Relaxed structures from a DFT study of interstitial H in amorphous InGaZnO4 (cooled at 3 K/ps)

They can include metastable forms and reference structures, such as a clean host or a free molecule. Learned potentials proposed many of the starting structures, and made any amorphous part.

A periodic cell (Ga24HIn24O96Zn24, charge +1), relaxed in r2SCAN:
169
Lattice="12.8775 0 0 0 12.8775 0 0 0 12.8775" pbc="T T T"
O 5.317 4.394 0.329
O 5.416 1.492 0.427
O 10.694 10.769 0.516
O 8.414 8.941 0.585
O 10.012 1.141 0.66
O 11.128 7.239 0.701
O 1.239 10.138 0.734
Zn 11.762 0.628 0.965
In 3.305 4.745 1.028
Zn 9.206 12.177 0.959
O 5.943 8.543 1.129
In 3.42 11.177 1.128
Ga 7.65 7.286 1.22
Zn 10.286 8.94 1.19
O 9.709 4.505 1.289
In 2.19 8.251 1.445
Zn 12.431 10.812 1.378
O 0.64 1.322 1.491
O 5.542 11.588 1.468
O 3.589 6.719 1.6
Ga 6.055 0.482 1.807
In 8.803 2.53 1.779
O 1.436 4.239 1.818
Ga 10.488 6.03 1.92
In 7.058 10.208 1.853
Zn 6.102 4.676 2.142
O 7.816 0.659 2.22
O 9.202 7.298 2.497
O 6.662 6.447 2.567
O 3.561 9.39 2.649
O 8.78 11.068 2.565
Ga 0.935 2.712 2.681
O 0.767 7.488 2.656
O 11.87 12.344 2.72
O 7.121 3.274 2.794
O 11.587 9.482 2.767
O 2.537 12.015 2.771
Zn 0.619 5.597 2.93
In 4.988 7.747 2.88
O 4.252 4.246 3.04
Zn 0.871 12.801 3.101
O 5.175 1.028 3.338
O 11.584 5.473 3.257
Ga 4.195 2.504 3.577
O 2.384 2.127 3.729
O 9.795 2.638 3.757
Ga 12.846 8.635 3.781
O 6.681 9.028 3.803
In 10.525 10.947 3.777
O 12.415 2.729 3.898
Zn 8.106 12.634 3.873
Zn 11.118 1.17 4.123
Ga 10.861 4.148 4.32
In 8.463 7.864 4.3
In 2.959 10.742 4.302
Zn 3.511 5.29 4.616
O 1.623 5.491 4.607
O 1.078 9.904 4.607
O 6.551 11.755 4.615
In 7.864 3.345 4.677
O 4.672 6.922 4.818
O 9.827 12.661 4.753
O 9.192 4.961 4.876
O 0.798 0.327 5.031
O 9.445 9.574 5.006
Ga 6.208 10.108 5.263
Ga 2.371 1.294 5.448
O 12.494 7.867 5.445
In 5.601 0.501 5.468
O 4.341 2.258 5.502
O 7.577 1.476 5.611
O 6.285 4.508 5.645
O 3.457 12.606 5.558
O 4.366 9.963 5.658
Ga 0.967 6.645 5.802
Zn 12.739 2.662 5.955
O 11.671 4.261 6.007
Ga 6.027 6.299 5.994
O 7.726 7.092 6.058
O 11.785 10.645 6.192
O 11.338 1.287 6.328
Zn 3.932 8.177 6.348
Ga 0.497 9.436 6.402
Ga 5.001 3.578 6.625
O 3.69 4.829 6.593
O 2.042 8.029 6.561
Ga 10.003 10.219 6.637
In 9.305 0.838 6.681
Zn 8.901 5.463 6.655
In 12.614 12.536 6.669
O 1.585 2.374 6.793
O 6.926 9.864 6.95
O 1.458 11.009 7.192
O 0.706 5.747 7.421
O 5.337 7.298 7.4
Zn 2.091 4.234 7.468
In 3.472 11.732 7.479
O 9.474 11.787 7.51
O 5.609 12.611 7.486
Ga 11.835 5.114 7.625
Zn 7.763 8.282 7.732
O 10.274 6.028 7.939
O 9.626 8.958 7.878
O 5.779 2.734 8.016
O 9.05 2.443 8.132
O 7.718 4.991 8.164
Ga 6.22 10.984 8.236
O 0.087 8.846 8.277
Zn 1.534 7.511 8.453
O 0.197 0.195 8.709
O 3.247 0.504 8.743
Ga 7.409 3.279 8.802
O 4.51 10.417 8.776
O 11.957 3.745 8.889
Zn 1.712 1.6 9
In 0.577 10.904 9.101
In 5.256 1.062 9.243
Ga 10.259 3.189 9.31
O 2.225 3.634 9.335
Ga 8.973 6.068 9.365
In 5.146 6.784 9.356
In 11.056 8.766 9.386
Ga 9.294 11.381 9.356
O 7.433 11.568 9.428
O 2.986 6.916 9.495
O 7.523 7.352 9.469
O 11.473 10.935 9.543
O 0.342 6.13 10.116
H 1.298 6.32 10.131
O 9.87 0.002 10.241
O 7.052 2.074 10.233
O 9.183 4.447 10.237
O 5.251 4.858 10.209
In 11.855 0.662 10.428
Ga 3.658 3.931 10.511
O 10.137 7.186 10.52
O 1.913 10.443 10.533
O 9.462 9.931 10.575
Zn 3.834 10.865 10.592
In 0.437 3.99 10.674
O 0.744 1.905 10.883
O 4.332 2.26 10.937
O 10.586 2.359 10.938
O 5.08 12.429 10.859
In 8.273 8.376 11.302
O 12.286 8.99 11.306
O 6.489 9.545 11.266
Zn 6.81 11.437 11.298
Zn 2.934 6.738 11.442
In 8.698 1.192 11.492
O 4.848 7.216 11.487
Zn 11.088 10.759 11.546
O 2.626 4.765 11.849
In 12.059 6.88 11.791
Zn 6.034 5.671 11.948
Ga 1.146 9.449 11.858
O 11.918 4.78 12.025
Ga 4.321 0.759 12.055
Zn 6.227 2.882 12.145
In 9.932 4.116 12.165
O 12.456 12.529 12.175
Ga 5.231 8.806 12.329
O 7.688 6.529 12.406
O 1.542 7.68 12.362
O 3.754 9.869 12.377
Zn 1.215 0.776 12.471
O 7.862 12.433 12.468
O 8.136 2.925 12.614
O 2.881 12.787 12.702

A periodic cell (Ga24HIn24O96Zn24, charge +1), relaxed in HSE06:
169
Lattice="12.8775 0 0 0 12.8775 0 0 0 12.8775" pbc="T T T"
O 5.312 4.403 0.331
O 5.416 1.48 0.431
O 10.694 10.761 0.515
O 8.409 8.938 0.596
O 10.016 1.147 0.669
O 11.107 7.217 0.696
O 1.239 10.133 0.733
Zn 9.196 12.19 0.943
Zn 11.767 0.631 0.972
In 3.305 4.758 1.04
O 5.932 8.559 1.124
In 3.421 11.181 1.125
Ga 7.64 7.293 1.218
Zn 10.287 8.929 1.182
O 9.706 4.492 1.263
Zn 12.431 10.806 1.375
O 0.645 1.338 1.502
In 2.18 8.25 1.455
O 5.54 11.588 1.488
O 3.575 6.721 1.619
Ga 6.05 0.481 1.814
In 8.803 2.525 1.771
O 1.45 4.248 1.841
In 7.05 10.208 1.839
Ga 10.464 6.014 1.918
O 7.808 0.668 2.219
Zn 6.096 4.672 2.15
O 6.633 6.458 2.537
O 9.181 7.275 2.515
O 8.759 11.077 2.548
O 3.554 9.384 2.639
Ga 0.942 2.722 2.688
O 0.75 7.511 2.658
O 11.883 12.34 2.716
O 7.148 3.291 2.79
O 11.584 9.49 2.779
O 2.532 11.99 2.771
Zn 0.605 5.616 2.936
In 4.982 7.754 2.867
O 4.248 4.231 3.041
Zn 0.884 12.821 3.111
O 11.568 5.447 3.241
O 5.186 1.037 3.346
Ga 4.189 2.497 3.586
O 2.385 2.115 3.737
O 9.804 2.625 3.736
In 10.503 10.962 3.731
Ga 12.845 8.653 3.797
O 6.692 9.044 3.794
O 12.423 2.722 3.899
Zn 8.097 12.64 3.871
Zn 11.115 1.163 4.122
Ga 10.863 4.129 4.32
In 8.471 7.92 4.297
In 2.959 10.73 4.295
Zn 3.51 5.295 4.614
O 1.627 5.529 4.601
O 1.091 9.899 4.628
O 6.554 11.767 4.642
In 7.871 3.329 4.669
O 9.825 12.647 4.745
O 4.686 6.924 4.805
O 9.2 4.905 4.902
O 0.804 0.325 5.049
O 9.478 9.596 5
Ga 6.199 10.114 5.256
In 5.603 0.506 5.477
Ga 2.374 1.29 5.457
O 4.353 2.254 5.503
O 12.503 7.878 5.454
O 7.59 1.478 5.616
O 6.299 4.512 5.649
O 4.365 9.944 5.619
O 3.459 12.605 5.57
Ga 0.969 6.656 5.811
Zn 12.739 2.644 5.947
O 11.684 4.251 6.001
Ga 6.04 6.305 5.974
O 7.736 7.101 6.03
O 11.816 10.653 6.24
O 11.338 1.264 6.319
Zn 3.936 8.169 6.338
Ga 0.51 9.437 6.421
Ga 5.013 3.582 6.616
O 3.689 4.811 6.583
O 2.044 8.026 6.579
Ga 10.034 10.237 6.633
In 9.313 0.829 6.671
Zn 8.9 5.471 6.654
In 12.628 12.538 6.683
O 1.587 2.37 6.794
O 6.897 9.86 6.947
O 1.469 11.013 7.222
O 0.7 5.742 7.417
O 5.334 7.269 7.396
Zn 2.096 4.225 7.476
In 3.459 11.767 7.494
O 9.485 11.795 7.512
O 5.603 12.631 7.491
Ga 11.831 5.107 7.61
Zn 7.781 8.293 7.724
O 10.281 6.026 7.934
O 9.641 8.974 7.862
O 5.781 2.736 8.01
O 9.066 2.417 8.133
O 7.745 4.964 8.175
Ga 6.209 10.999 8.222
O 0.086 8.841 8.289
Zn 1.516 7.486 8.46
O 0.181 0.181 8.724
O 3.249 0.53 8.747
Ga 7.422 3.251 8.778
O 4.497 10.45 8.764
O 11.953 3.749 8.881
Zn 1.699 1.6 9.02
In 0.566 10.888 9.106
In 5.25 1.081 9.243
Ga 10.261 3.187 9.305
In 5.113 6.769 9.342
O 2.217 3.644 9.355
Ga 8.981 6.057 9.361
In 11.051 8.765 9.376
Ga 9.295 11.373 9.352
O 7.438 11.556 9.407
O 2.98 6.913 9.501
O 7.55 7.347 9.454
O 11.473 10.912 9.553
O 0.347 6.131 10.141
O 7.061 2.059 10.21
O 9.221 4.45 10.244
O 5.229 4.873 10.213
H 1.295 6.325 10.177
O 9.884 12.838 10.283
In 11.857 0.65 10.446
Ga 3.651 3.935 10.531
O 10.148 7.188 10.506
O 1.888 10.449 10.546
O 9.453 9.91 10.558
Zn 3.814 10.879 10.585
In 0.419 3.99 10.654
O 5.074 12.447 10.843
O 0.73 1.914 10.882
O 4.343 2.27 10.944
O 10.58 2.335 10.918
In 8.26 8.369 11.291
O 12.28 8.963 11.312
O 6.507 9.553 11.278
Zn 6.803 11.449 11.271
Zn 2.945 6.742 11.45
In 8.686 1.182 11.471
O 4.854 7.245 11.464
Zn 11.059 10.738 11.541
In 12 6.863 11.772
O 2.644 4.774 11.872
Ga 1.131 9.44 11.863
O 11.912 4.765 12.006
Zn 6.012 5.693 11.95
Ga 4.327 0.763 12.051
Zn 6.226 2.881 12.172
In 9.947 4.071 12.161
O 12.464 12.546 12.189
Ga 5.235 8.824 12.321
O 7.67 6.556 12.4
O 1.578 7.7 12.374
O 3.781 9.909 12.37
Zn 1.219 0.785 12.482
O 7.855 12.44 12.452
O 8.143 2.903 12.599
O 2.892 12.804 12.713

A periodic cell (Ga24HIn24O96Zn24, charge +1), relaxed in r2SCAN:
169
Lattice="12.8775 0 0 0 12.8775 0 0 0 12.8775" pbc="T T T"
O 5.427 1.491 0.439
O 5.295 4.385 0.362
O 10.702 10.786 0.526
O 10.005 1.133 0.644
O 8.419 8.945 0.586
O 11.136 7.242 0.654
O 1.242 10.174 0.769
Zn 11.763 0.634 0.941
In 3.285 4.787 0.987
Zn 9.201 12.179 0.963
O 5.943 8.546 1.118
In 3.405 11.204 1.135
Ga 7.65 7.287 1.225
Zn 10.309 8.942 1.155
O 9.718 4.507 1.261
Zn 12.431 10.82 1.4
O 0.633 1.34 1.477
In 2.19 8.257 1.466
O 5.535 11.6 1.492
In 8.803 2.535 1.745
O 3.55 6.701 1.723
Ga 6.061 0.489 1.819
O 1.437 4.264 1.825
In 7.057 10.219 1.812
Ga 10.506 6.034 1.879
O 7.824 0.659 2.227
Zn 6.083 4.686 2.163
O 9.216 7.294 2.48
O 6.663 6.458 2.588
O 3.558 9.418 2.65
O 8.768 11.063 2.57
Ga 0.933 2.728 2.667
O 0.754 7.504 2.676
O 11.861 12.37 2.725
O 7.125 3.275 2.759
O 11.593 9.489 2.786
O 2.54 12.042 2.787
Zn 0.618 5.615 2.944
In 4.99 7.785 2.861
O 4.246 4.236 3.044
Zn 0.869 12.83 3.085
O 11.577 5.473 3.239
O 5.194 1.032 3.362
Ga 4.187 2.495 3.572
O 2.378 2.116 3.714
O 9.797 2.629 3.732
Ga 12.842 8.64 3.821
O 6.691 9.03 3.799
In 10.517 10.955 3.768
O 12.412 2.728 3.884
Zn 8.093 12.62 3.878
Zn 11.121 1.155 4.104
Ga 10.845 4.146 4.289
In 8.493 7.899 4.276
In 2.942 10.758 4.312
Zn 3.477 5.302 4.537
In 7.871 3.303 4.64
O 1.601 5.478 4.638
O 1.104 9.864 4.663
O 6.56 11.745 4.668
O 9.16 4.957 4.844
O 4.656 6.928 4.777
O 9.819 12.66 4.752
O 0.811 0.302 5.028
O 9.451 9.589 5.025
Ga 6.196 10.088 5.264
Ga 2.368 1.287 5.439
In 5.595 0.498 5.49
O 4.315 2.259 5.508
O 12.473 7.851 5.471
O 7.573 1.466 5.614
O 6.27 4.471 5.57
O 4.354 9.921 5.641
O 3.462 12.596 5.579
Ga 6.09 6.274 5.796
Ga 0.947 6.634 5.842
Zn 12.722 2.655 5.933
O 11.618 4.233 5.991
O 7.697 7.125 6.038
O 11.822 10.64 6.213
O 11.35 1.263 6.322
Zn 3.842 8.175 6.282
Ga 0.526 9.385 6.469
Ga 5.007 3.57 6.608
O 3.684 4.842 6.607
Zn 8.895 5.426 6.628
O 2.003 7.976 6.639
Ga 10.054 10.239 6.644
In 9.314 0.835 6.678
In 12.648 12.53 6.687
O 1.569 2.375 6.761
O 6.812 9.761 6.982
H 4.353 6.055 7.221
O 1.466 10.994 7.231
O 5.058 6.82 7.323
Zn 2.059 4.191 7.448
O 0.667 5.685 7.427
In 3.456 11.747 7.518
O 9.448 11.783 7.505
O 5.615 12.601 7.502
Ga 11.787 5.09 7.601
Zn 7.864 8.31 7.718
O 10.244 6.035 7.908
O 9.661 8.971 7.873
O 5.785 2.749 8.007
O 9.061 2.458 8.106
O 7.711 4.997 8.132
O 0.072 8.815 8.326
Ga 6.206 10.967 8.252
O 0.212 0.191 8.732
O 3.265 0.539 8.75
Zn 1.375 7.286 8.673
Ga 7.419 3.288 8.803
O 4.495 10.418 8.791
O 11.95 3.765 8.891
Zn 1.726 1.604 9.075
In 0.554 10.876 9.127
In 5.281 1.065 9.25
Ga 10.258 3.193 9.305
O 2.298 3.63 9.304
Ga 8.939 6.06 9.337
O 3.168 7.001 9.341
O 7.431 7.371 9.411
In 11.054 8.757 9.419
Ga 9.312 11.376 9.359
O 7.441 11.522 9.432
In 5.242 6.854 9.485
O 11.436 10.926 9.511
O 7.073 2.044 10.197
O 9.142 4.438 10.21
O 5.322 4.852 10.232
O 0.57 6.26 10.227
O 9.884 12.866 10.262
In 11.863 0.718 10.425
Ga 3.716 3.942 10.496
O 10.041 7.191 10.486
In 0.525 4.133 10.629
O 9.453 9.931 10.595
O 1.896 10.491 10.572
Zn 3.825 10.867 10.607
O 0.74 1.983 10.873
O 4.381 2.269 10.95
O 10.551 2.362 10.931
O 5.087 12.425 10.864
Zn 2.602 6.671 11.15
In 8.261 8.375 11.31
O 12.275 9.036 11.331
O 6.446 9.496 11.261
Zn 6.802 11.395 11.297
In 8.685 1.177 11.488
Zn 11.082 10.801 11.543
O 4.73 7.166 11.578
O 2.623 4.728 11.819
In 12.157 6.886 11.774
Ga 1.143 9.483 11.893
O 11.916 4.791 11.98
Zn 5.98 5.689 12.008
Ga 4.337 0.76 12.06
In 9.938 4.135 12.133
Zn 6.217 2.897 12.154
O 12.462 12.56 12.153
Ga 5.168 8.766 12.33
Zn 1.219 0.834 12.447
O 7.661 6.537 12.408
O 1.557 7.726 12.404
O 3.754 9.909 12.393
O 7.853 12.404 12.466
O 8.128 2.928 12.59
O 2.876 12.828 12.711

A periodic cell (Ga24HIn24O96Zn24, charge +1), relaxed in HSE06:
169
Lattice="12.8775 0 0 0 12.8775 0 0 0 12.8775" pbc="T T T"
O 5.282 4.407 0.383
O 5.405 1.477 0.465
O 10.696 10.781 0.52
O 10.006 1.145 0.65
O 11.116 7.218 0.646
O 8.414 8.941 0.597
O 1.238 10.167 0.761
Zn 9.19 12.195 0.943
Zn 11.764 0.643 0.952
In 3.277 4.804 1.001
O 5.933 8.56 1.117
Zn 10.312 8.93 1.142
In 3.402 11.206 1.131
O 9.707 4.492 1.228
Ga 7.639 7.295 1.227
Zn 12.428 10.819 1.388
O 0.637 1.358 1.491
In 2.177 8.257 1.469
O 5.53 11.595 1.517
In 8.801 2.529 1.735
O 3.535 6.706 1.736
Ga 6.053 0.48 1.836
O 1.447 4.276 1.849
In 7.05 10.218 1.8
Ga 10.48 6.014 1.872
O 7.813 0.669 2.228
Zn 6.07 4.691 2.192
O 9.195 7.269 2.496
O 6.635 6.475 2.572
O 3.546 9.411 2.638
O 8.747 11.075 2.551
Ga 0.939 2.74 2.675
O 0.742 7.527 2.681
O 11.872 12.369 2.72
O 7.151 3.295 2.754
O 11.59 9.499 2.791
O 2.533 12.018 2.785
In 4.978 7.795 2.851
Zn 0.602 5.637 2.955
O 4.239 4.224 3.055
Zn 0.881 12.85 3.098
O 11.559 5.443 3.216
O 5.204 1.041 3.379
Ga 4.181 2.489 3.584
O 2.378 2.104 3.721
O 9.806 2.616 3.711
In 10.495 10.969 3.72
Ga 12.842 8.662 3.832
O 6.701 9.048 3.791
O 12.421 2.723 3.888
Zn 8.086 12.626 3.876
Zn 11.122 1.149 4.101
Ga 10.85 4.127 4.291
In 8.498 7.95 4.269
In 2.941 10.751 4.305
Zn 3.475 5.311 4.541
In 7.881 3.285 4.629
O 1.603 5.516 4.638
O 1.109 9.873 4.679
O 6.565 11.758 4.695
O 9.819 12.645 4.743
O 4.669 6.934 4.769
O 9.171 4.901 4.868
O 0.817 0.302 5.049
O 9.485 9.607 5.015
Ga 6.188 10.096 5.255
Ga 2.371 1.286 5.449
In 5.597 0.503 5.5
O 4.323 2.256 5.512
O 12.483 7.865 5.476
O 7.586 1.468 5.617
O 6.284 4.474 5.566
O 4.355 9.906 5.596
O 3.462 12.597 5.593
Ga 6.101 6.276 5.777
Zn 12.724 2.641 5.93
Ga 0.951 6.651 5.854
O 11.638 4.232 5.986
O 7.708 7.128 6.007
O 11.354 1.241 6.31
Zn 3.846 8.172 6.274
O 11.848 10.646 6.266
Ga 0.537 9.39 6.484
Ga 5.02 3.575 6.596
O 3.695 4.837 6.603
Zn 8.904 5.436 6.628
O 2.007 7.987 6.643
Ga 10.077 10.254 6.639
In 9.327 0.826 6.661
In 12.659 12.531 6.701
O 1.575 2.379 6.761
O 6.788 9.761 6.977
H 4.375 6.055 7.21
O 5.072 6.811 7.315
O 1.473 11.004 7.261
O 0.671 5.69 7.428
Zn 2.075 4.191 7.462
In 3.441 11.789 7.536
O 9.464 11.793 7.507
O 5.608 12.619 7.505
Ga 11.794 5.088 7.592
Zn 7.863 8.319 7.711
O 10.254 6.03 7.909
O 9.663 8.981 7.856
O 5.788 2.753 7.995
O 9.095 2.442 8.087
O 7.739 4.968 8.138
Ga 6.193 10.981 8.236
O 0.072 8.807 8.335
O 0.193 0.18 8.75
Zn 1.373 7.279 8.685
O 3.272 0.568 8.764
Ga 7.443 3.248 8.759
O 4.481 10.453 8.778
O 11.957 3.772 8.888
Zn 1.714 1.605 9.093
In 0.541 10.86 9.131
In 5.288 1.081 9.25
Ga 10.27 3.196 9.293
O 2.301 3.637 9.326
Ga 8.944 6.045 9.335
O 3.17 7 9.344
O 7.433 7.355 9.398
In 11.044 8.754 9.405
Ga 9.311 11.365 9.353
O 7.444 11.508 9.408
In 5.233 6.838 9.48
O 11.433 10.898 9.51
O 7.109 1.994 10.13
O 9.179 4.436 10.214
O 5.305 4.867 10.247
O 0.57 6.252 10.254
O 9.907 12.796 10.337
In 11.867 0.706 10.45
Ga 3.718 3.942 10.517
O 10.047 7.19 10.473
In 0.524 4.135 10.628
O 9.437 9.903 10.573
O 1.869 10.489 10.58
Zn 3.802 10.879 10.601
O 0.731 1.992 10.879
O 10.537 2.329 10.901
O 5.084 12.439 10.85
O 4.423 2.285 10.971
Zn 2.597 6.668 11.155
In 8.251 8.363 11.305
O 12.259 9.009 11.333
O 6.465 9.498 11.27
Zn 6.797 11.4 11.271
In 8.662 1.163 11.456
Zn 11.037 10.79 11.531
O 4.737 7.194 11.56
In 12.1 6.867 11.747
O 2.635 4.727 11.839
Ga 1.119 9.47 11.894
O 11.904 4.774 11.959
Zn 5.956 5.711 12.019
Ga 4.346 0.758 12.057
In 9.95 4.082 12.123
Zn 6.197 2.905 12.236
O 12.473 12.579 12.175
Ga 5.173 8.783 12.324
O 7.642 6.561 12.409
O 1.584 7.742 12.409
O 3.783 9.946 12.386
Zn 1.225 0.842 12.465
O 7.835 12.413 12.454
O 8.118 2.898 12.568
O 2.887 12.837 12.714

A periodic cell (Ga24HIn24O96Zn24, charge -1), relaxed in r2SCAN:
169
Lattice="12.8775 0 0 0 12.8775 0 0 0 12.8775" pbc="T T T"
O 5.332 4.38 0.346
O 5.392 1.463 0.446
O 10.703 10.785 0.51
O 10.021 1.153 0.617
O 8.451 8.903 0.624
O 11.136 7.236 0.673
O 1.26 10.174 0.737
Zn 11.769 0.61 0.885
Zn 9.183 12.209 0.941
In 3.318 4.778 0.998
O 5.924 8.485 1.119
In 3.433 11.169 1.078
Ga 7.659 7.254 1.232
Zn 10.326 8.939 1.169
O 9.722 4.511 1.263
O 0.646 1.339 1.411
Zn 12.438 10.78 1.375
O 5.562 11.574 1.43
In 2.202 8.229 1.455
Ga 6.077 0.452 1.799
In 8.838 2.536 1.765
O 1.45 4.256 1.815
O 3.512 6.657 1.816
In 7.057 10.167 1.784
Ga 10.512 6.026 1.9
O 7.838 0.659 2.201
Zn 6.101 4.652 2.175
O 9.22 7.258 2.516
O 8.753 11.074 2.528
Ga 0.946 2.709 2.631
O 6.677 6.415 2.57
O 0.694 7.513 2.6
O 3.577 9.395 2.599
O 11.865 12.349 2.635
O 2.601 12.021 2.73
O 7.157 3.263 2.794
O 11.594 9.487 2.772
Zn 0.62 5.62 2.921
In 5.009 7.746 2.89
Zn 0.894 12.765 2.926
O 4.255 4.213 3.023
O 11.584 5.449 3.246
O 5.195 1.01 3.318
Ga 4.204 2.48 3.562
O 2.395 2.088 3.671
O 9.842 2.611 3.722
In 10.5 10.961 3.719
Ga 12.845 8.63 3.806
O 6.723 9.008 3.771
O 12.472 2.724 3.888
Zn 8.112 12.667 3.892
Zn 11.19 1.149 4.115
Ga 10.887 4.115 4.32
In 8.501 7.868 4.313
In 2.968 10.72 4.265
Zn 3.465 5.329 4.519
O 1.591 5.572 4.598
O 1.121 9.851 4.621
O 6.549 11.727 4.576
In 7.885 3.289 4.688
O 9.858 12.651 4.728
O 4.682 6.895 4.779
O 0.832 0.123 4.852
O 9.219 4.875 4.936
O 9.489 9.58 4.996
Ga 6.201 10.077 5.22
Ga 2.329 1.159 5.323
In 5.628 0.487 5.433
O 7.621 1.391 5.528
O 4.359 2.224 5.468
O 12.483 7.881 5.47
O 3.503 12.553 5.506
O 4.374 9.877 5.575
O 6.295 4.453 5.654
Ga 0.968 6.674 5.858
Zn 12.84 2.716 5.969
O 11.764 4.281 5.97
Ga 6.03 6.26 5.957
O 7.745 7.059 6.037
O 11.425 1.283 6.22
O 11.841 10.656 6.229
Zn 3.916 8.134 6.383
Ga 0.545 9.425 6.445
O 3.65 4.859 6.48
Ga 4.914 3.577 6.575
Ga 10.058 10.243 6.625
In 12.713 12.569 6.612
In 9.387 0.873 6.686
Zn 8.814 5.342 6.704
O 2.026 8.031 6.655
O 1.533 2.003 6.76
O 6.918 9.867 6.913
O 1.47 11.038 7.203
O 5.345 7.223 7.341
O 0.638 5.826 7.483
In 3.436 11.838 7.474
O 9.451 11.794 7.479
O 5.661 12.698 7.471
Ga 11.808 5.09 7.609
Zn 7.773 8.288 7.7
O 9.162 2.533 7.917
O 10.235 5.989 7.908
O 9.643 8.991 7.868
Zn 2.497 5.049 7.965
O 5.51 2.891 8.133
O 7.62 5.092 8.219
Ga 6.227 11.026 8.17
O 0.071 8.889 8.332
O 0.191 0.214 8.687
Zn 1.259 7.385 8.742
O 4.494 10.55 8.688
O 3.248 0.534 8.8
Zn 1.721 1.703 8.807
O 11.906 3.794 8.922
In 0.562 10.962 9.114
In 5.264 1.077 9.237
Ga 10.139 3.24 9.243
Ga 6.84 3.748 9.163
O 3.036 6.55 9.213
O 2.315 3.656 9.296
Ga 9.297 11.402 9.335
Ga 9.022 6.141 9.374
In 5.141 7.017 9.406
In 11.045 8.835 9.411
O 7.423 11.5 9.428
O 7.656 7.442 9.478
O 11.446 10.987 9.524
H 5.107 8.72 9.751
O 9.835 0.084 10.135
O 6.991 2.197 10.241
O 9.128 4.516 10.245
O 5.42 4.84 10.158
In 11.83 0.777 10.337
O 0.57 6.262 10.278
Ga 3.73 3.91 10.505
O 10.207 7.223 10.53
O 1.932 10.44 10.497
Zn 3.87 10.828 10.537
In 0.47 4.111 10.61
O 9.474 9.984 10.608
O 0.715 2 10.812
O 10.51 2.413 10.886
O 5.095 12.434 10.851
O 4.356 2.256 10.962
Zn 2.568 6.581 11.161
In 8.298 8.411 11.329
O 12.31 9.068 11.331
Zn 6.794 11.425 11.302
In 8.69 1.242 11.442
O 6.533 9.548 11.508
Zn 11.14 10.837 11.541
O 4.579 7.04 11.708
O 2.665 4.671 11.839
In 12.099 6.903 11.758
Ga 1.186 9.479 11.862
Ga 4.313 0.743 12.046
O 11.93 4.791 12.017
Zn 5.99 5.723 11.996
In 9.948 4.148 12.133
O 12.432 12.582 12.058
Zn 6.231 2.867 12.238
Zn 1.21 0.845 12.348
Ga 5.146 8.683 12.301
O 3.768 9.889 12.327
O 7.679 6.537 12.398
O 1.6 7.733 12.384
O 7.872 12.478 12.413
O 8.141 2.94 12.619
O 2.845 12.804 12.668
